Relaxed structures from a DFT study of a vacancy of C in TiC (Fm-3m)

They can include metastable forms and reference structures, such as a clean host or a free molecule. Learned potentials proposed many of the starting structures, and made any amorphous part.

A periodic cell (C63Ti64), relaxed in PBEsol:
127
Lattice="0 8.5862 8.5862 8.5862 0 8.5862 8.5862 8.5862 0" pbc="T T T"
Ti 0.004 0.006 0.005
Ti 4.284 4.287 0.006
C 4.28 4.283 2.146
Ti 6.448 4.301 2.146
C 6.437 6.44 2.146
Ti 8.576 6.429 2.146
C 8.594 8.596 2.146
Ti 4.284 0.006 4.286
C 4.28 2.147 4.282
Ti 6.448 2.147 4.3
Ti 0.004 4.287 4.286
C 2.144 4.283 4.282
Ti 4.284 4.287 4.286
C 6.438 4.294 4.293
Ti 8.583 4.294 4.293
C 4.291 6.44 4.293
Ti 6.437 6.44 4.293
C 8.583 6.439 4.293
Ti 10.73 6.429 4.3
Ti 4.291 8.586 4.293
C 6.436 8.585 4.293
Ti 8.59 8.592 4.286
C 10.73 8.596 4.282
C 8.594 10.733 4.282
Ti 10.73 10.733 4.386
C 6.437 2.147 6.439
Ti 8.576 2.147 6.428
C 4.291 4.294 6.44
Ti 6.437 4.294 6.439
C 8.583 4.294 6.438
Ti 10.73 4.301 6.428
C 2.144 6.44 6.439
Ti 4.292 6.44 6.439
C 6.437 6.44 6.439
Ti 8.582 6.44 6.439
C 10.73 6.44 6.439
Ti 12.878 6.44 6.439
C 4.291 8.585 6.438
Ti 6.437 8.585 6.439
C 8.583 8.585 6.44
Ti 10.73 8.579 6.449
C 12.878 8.585 6.44
Ti 15.023 8.585 6.439
C 6.437 10.733 6.439
Ti 8.576 10.733 6.449
C 10.73 10.733 6.419
Ti 12.884 10.733 6.449
C 8.583 12.88 6.44
Ti 10.73 12.887 6.449
C 8.594 2.147 8.596
Ti 4.291 4.294 8.585
C 6.436 4.294 8.584
Ti 8.59 4.287 8.592
C 10.73 4.283 8.596
C 4.291 6.439 8.584
Ti 6.437 6.44 8.584
C 8.583 6.44 8.584
C 12.878 6.44 8.584
Ti 15.023 6.44 8.584
Ti 10.73 6.45 8.578
C 2.144 8.596 8.596
Ti 4.284 8.592 8.592
C 6.438 8.585 8.584
Ti 8.583 8.586 8.585
C 10.73 8.585 8.584
Ti 12.877 8.586 8.585
C 15.022 8.585 8.584
C 4.28 10.733 8.596
Ti 6.448 10.733 8.578
C 8.582 10.733 8.584
Ti 10.73 10.733 8.594
C 12.878 10.733 8.584
Ti 15.013 10.733 8.578
C 6.438 12.88 8.584
Ti 8.583 12.88 8.585
C 10.73 12.881 8.584
C 8.583 15.025 8.584
Ti 10.73 15.015 8.578
C 8.594 4.283 10.732
Ti 10.73 4.387 10.732
C 6.437 6.44 10.732
C 10.73 6.42 10.732
Ti 8.576 6.45 10.732
Ti 12.884 6.45 10.732
C 4.28 8.596 10.732
Ti 6.448 8.579 10.732
C 8.582 8.585 10.732
Ti 10.73 8.595 10.732
C 12.878 8.585 10.732
Ti 15.013 8.579 10.732
Ti 4.384 10.733 10.732
C 6.418 10.733 10.732
Ti 8.592 10.733 10.732
C 10.73 10.733 10.732
Ti 12.868 10.733 10.732
C 15.043 10.733 10.732
Ti 17.076 10.733 10.732
C 8.582 12.881 10.732
Ti 10.73 12.871 10.732
C 12.878 12.881 10.732
Ti 15.013 12.887 10.732
C 10.73 15.045 10.732
Ti 12.884 15.015 10.732
Ti 10.73 17.079 10.732
C 8.583 6.44 12.88
Ti 10.73 6.45 12.886
C 6.438 8.585 12.88
Ti 8.583 8.586 12.879
C 10.73 8.585 12.88
C 8.582 10.733 12.88
Ti 10.73 10.733 12.87
C 12.878 10.733 12.88
Ti 15.013 10.733 12.886
C 10.73 12.881 12.88
Ti 12.877 12.88 12.879
C 15.022 12.88 12.88
C 12.878 15.025 12.88
Ti 15.023 15.026 12.88
C 8.583 8.585 15.024
Ti 10.73 8.579 15.015
C 10.73 10.733 15.045
Ti 12.884 10.733 15.015
C 12.878 12.88 15.024
Ti 15.023 12.88 15.025
C 15.023 15.026 15.025
Ti 17.169 15.026 15.025
Ti 10.73 10.733 17.078
